Relaxed structures: amorphous Si91La9 oxynitride with 88% N

A learned potential made each cell by melting and quenching, and DFT then relaxed it at 0 K.

A cell of the glass, with its volume free (La4N50O7Si38), relaxed in r2SCAN+rVV10:
99
Lattice="10.559 0 0 0 10.559 0 0 0 10.559" pbc="T T T"
La 1.667 6.575 0.036
N 0.667 9.165 0.003
Si 8.027 0.311 0.244
O 4.599 2.311 0.202
O 10.232 3.317 0.374
La 5.075 4.478 0.45
N 5.967 8.565 0.516
N 9.564 0.762 0.917
N 3.298 8.291 1.026
O 9.551 6.601 1.072
Si 0.104 9.969 1.323
N 6.852 0.52 1.49
Si 9.454 2.432 1.526
Si 4.095 1.685 1.6
N 7.896 3.008 1.687
O 2.523 2.125 1.809
N 2.958 5.875 1.893
Si 5.809 9.811 1.874
N 4.216 0.025 1.96
Si 4.003 7.147 2.243
Si 2.967 9.47 2.274
Si 6.895 1.974 2.516
N 1.412 10.134 2.541
N 5.506 6.304 2.622
O 9.833 9.038 2.623
N 5.129 2.521 2.787
O 1.313 4.193 2.849
La 7.956 7.384 2.791
N 10.412 2.188 2.994
Si 1.522 2.601 3.003
Si 2.346 5.332 3.352
N 6.127 9.097 3.357
N 3.457 8.288 3.471
Si 0.249 9.816 3.784
Si 9.509 1.154 4.022
N 7.792 1.521 3.974
Si 4.176 3.029 4.204
Si 5.236 5.766 4.243
N 3.795 4.77 4.296
N 1.228 6.242 4.295
N 2.521 2.445 4.416
Si 4.823 8.766 4.397
N 8.917 5.906 4.503
Si 10.422 5.381 5.088
N 6.397 4.859 5.17
N 5.238 7.269 5.29
N 0.81 9.257 5.397
N 4.056 10.061 5.416
Si 7.586 1.263 5.645
N 5.052 2.441 5.559
N 0.164 3.724 5.642
Si 7.671 5.986 5.649
Si 1.284 7.388 5.598
N 6.678 7.47 5.663
N 9.325 1.034 5.865
Si 1.809 2.972 5.922
N 6.587 10.524 6.047
Si 5.029 0.758 6.131
N 8.783 8.808 6.276
Si 2.689 9.416 6.257
Si 6.047 3.653 6.398
N 2.695 7.768 6.358
N 0.273 6.372 6.505
Si 9.931 9.925 6.488
N 1.054 1.617 6.631
Si 7.162 8.92 6.577
Si 10.113 2.44 6.654
N 7.343 2.561 6.782
N 2.685 3.765 7.117
N 8.278 5.696 7.23
La 3.798 5.986 7.417
N 2.502 10.175 7.737
N 4.906 1.033 7.798
N 5.765 4.619 7.826
Si 9.796 6.309 7.776
Si 1.241 0.723 8.041
N 10.384 10.28 8.119
N 6.526 8.972 8.243
N 9.598 2.538 8.279
Si 7.824 2.363 8.439
Si 7.21 5.198 8.502
Si 5.94 0.012 8.745
Si 3.545 0.551 8.719
Si 2.632 3.358 8.743
N 9.821 7.588 8.892
N 2.271 1.692 9.115
N 10.093 5.287 9.209
N 7.306 0.972 9.298
N 7.776 3.818 9.392
O 4.069 7.296 9.364
Si 9.999 9.174 9.412
Si 9.542 3.733 9.525
N 3.004 4.652 9.689
N 7.405 6.513 9.727
N 4.509 10.157 9.715
Si 7.08 8.261 9.76
Si 9.148 6.503 10.109
Si 4.387 8.573 10.31
N 8.419 9.254 10.268

A cell of the glass, with its volume free (La3N51O6Si39), relaxed in r2SCAN+rVV10:
99
Lattice="10.4559 0 0 0 10.4559 0 0 0 10.4559" pbc="T T T"
N 8.182 4.427 0.333
N 5.32 8.361 0.404
Si 4.021 9.651 0.415
N 5.319 0.328 0.639
Si 8.409 2.739 0.597
Si 9.53 0.304 0.716
Si 3.292 4.047 0.725
Si 5.559 2.01 0.775
Si 5.587 6.638 0.842
Si 0.862 5.584 1.01
N 1.571 4 1.088
N 4.085 5.629 1.082
N 8.121 9.866 1.144
N 0.569 9.803 1.179
N 9.775 1.974 1.309
Si 6.442 9.618 1.316
N 4.219 2.826 1.543
N 7.066 2.296 1.581
N 7.08 6.682 1.688
Si 8.141 5.389 1.792
N 9.828 5.841 1.852
Si 0.675 2.826 1.986
N 3.243 9.448 1.981
N 1.673 6.372 2.339
Si 1.772 10.331 2.314
N 1.78 1.628 2.444
La 9.352 8.218 2.532
Si 3.384 6.013 2.598
N 5.978 9.357 2.983
Si 7.224 2.864 3.207
N 7.834 4.474 3.23
Si 4.154 2.998 3.28
Si 4.298 8.829 3.264
N 0.091 3.71 3.357
Si 0.335 5.488 3.431
N 4.492 7.092 3.375
N 3.461 4.547 3.56
O 5.694 2.834 3.687
N 1.445 10.272 3.993
Si 1.841 1.514 4.167
N 8.124 2.052 4.454
N 9.479 6.37 4.467
N 8.529 9.247 4.498
Si 6.874 9.391 4.478
N 3.437 2.028 4.591
Si 9.703 2.936 4.719
Si 8.229 5.191 4.806
N 1.372 5.737 4.846
N 3.644 9.223 4.864
Si 5.334 6.707 4.966
Si 2.867 5.053 5.075
N 0.644 2.056 5.269
Si 1.99 9.4 5.34
N 6.139 0.214 5.376
N 6.011 8.202 5.517
N 6.662 5.586 5.555
N 0.575 8.391 5.563
Si 0.302 6.709 5.67
Si 6.996 1.618 5.791
N 9.122 4.113 5.811
N 3.99 6.178 5.813
Si 9.477 9.211 5.889
Si 4.946 9.549 5.952
Si 3.947 2.615 6.174
N 5.781 2.839 6.215
N 2.884 4.013 6.421
Si 0.694 1.063 6.644
N 2.075 0.042 6.732
N 9.78 0.127 6.772
Si 6.268 4.388 6.794
O 8.721 8.306 7.109
Si 3.628 5.441 7.325
N 7.706 1.461 7.376
N 0.213 6.382 7.376
N 4.597 9.572 7.592
N 3.755 1.833 7.726
O 0.269 1.984 7.949
N 4.949 4.578 7.88
Si 3.309 0.154 7.988
La 9.982 4.151 8.032
N 7.448 4.223 8.113
Si 9.234 0.99 8.25
Si 9.589 7.494 8.258
La 6.213 7.937 8.27
N 3.033 6.585 8.35
Si 7.15 2.535 8.586
Si 1.457 6.779 8.632
Si 4.426 3.121 8.696
N 8.383 6.694 9.049
N 0.576 8.197 9.033
N 9.98 0.067 9.524
N 8.5 2.12 9.501
Si 7.521 5.335 9.486
N 5.75 2.564 9.591
O 3.228 3.665 9.615
N 2.735 10.064 9.648
O 0.847 5.776 9.839
O 6.035 5.993 9.799
Si 0.965 9.632 9.865

A cell of the glass, with its volume free (La4N50O7Si38), relaxed in r2SCAN+rVV10:
99
Lattice="10.5379 0 0 0 10.5379 0 0 0 10.5379" pbc="T T T"
Si 1.473 7.562 0.156
O 0.972 9.141 0.176
Si 10.108 10.001 0.368
N 2.033 2.108 0.694
Si 0.026 5.155 0.664
N 10.49 6.856 0.726
Si 4.662 7.941 0.737
Si 8.826 7.473 0.781
N 5.101 9.552 0.804
N 6.609 3.248 0.891
N 3.019 7.253 0.93
Si 2.124 3.765 1.034
N 10.157 0.867 1.276
N 4.404 1.511 1.335
N 8.887 9.125 1.26
N 3.745 4.329 1.446
Si 4.998 3.169 1.592
N 0.582 4.034 1.811
O 7.951 6.651 1.876
Si 5.286 0.148 2.008
N 6.978 0.674 2.017
Si 2.794 1.334 1.99
Si 3.665 6.027 2.043
N 5.242 6.858 2.096
Si 7.136 2.423 2.348
O 2.436 10.28 2.258
Si 8.067 9.927 2.577
N 8.728 2.845 2.701
Si 9.712 1.396 2.764
Si 6.814 7.103 2.96
Si 10.047 3.898 3.097
N 5.667 2.852 3.206
N 6.992 8.801 3.216
N 2.629 5.778 3.373
N 2.921 1.976 3.594
O 0.302 2.284 3.613
N 4.655 10.223 3.622
N 10.072 5.409 3.707
N 8.997 0.253 3.769
Si 2.872 9.828 3.814
Si 1.47 6.846 4.331
Si 4.479 2.333 4.381
N 2.717 8.211 4.402
Si 6.036 9.507 4.46
Si 1.536 1.77 4.635
N 7.447 6.493 4.576
N 10.531 7.803 4.734
N 1.565 0.019 4.819
Si 3.304 5.151 4.901
Si 9.255 6.318 4.852
N 3.866 3.639 5.302
N 4.615 6.136 5.279
Si 8.468 0.76 5.457
Si 3.928 7.704 5.511
N 5.491 8.34 5.491
N 6.963 10.446 5.528
Si 0.364 9.375 5.59
N 1.839 5.748 5.667
N 1.153 2.901 5.847
Si 6.174 6.736 5.766
N 4.881 1.507 5.871
N 8.295 2.324 6.058
Si 0.659 4.619 6.217
N 9.67 5.453 6.289
N 9.689 10.424 6.294
Si 5.868 0.419 6.755
Si 4.423 2.937 6.765
N 3.444 7.894 7.112
N 5.887 3.636 7.345
N 0.814 9.06 7.293
Si 7.368 2.699 7.375
Si 1.65 2.626 7.473
N 6.426 6.458 7.457
O 6.758 1.234 7.926
N 3.273 2.448 7.885
N 1.056 4.281 7.899
Si 10.448 10.494 7.872
Si 2.048 8.204 7.991
N 5.24 9.957 7.973
N 0.925 1.297 8.235
Si 5.421 5.038 8.182
Si 4.433 8.567 8.338
N 3.801 5.195 8.391
La 9.649 6.202 8.409
Si 2.228 5.269 8.822
O 8.029 3.166 8.863
N 1.511 6.932 8.997
O 2.986 9.061 9.126
Si 6.653 6.841 9.17
N 9.525 10.39 9.33
La 3.332 0.832 9.517
N 6.409 5.23 9.629
N 5.263 7.733 9.603
La 7.058 10.001 9.73
N 8.07 7.562 9.755
La 10.26 2.401 10.008
Si 7.513 4.11 10.21
N 1.541 4.776 10.337
N 9.098 4.671 10.52
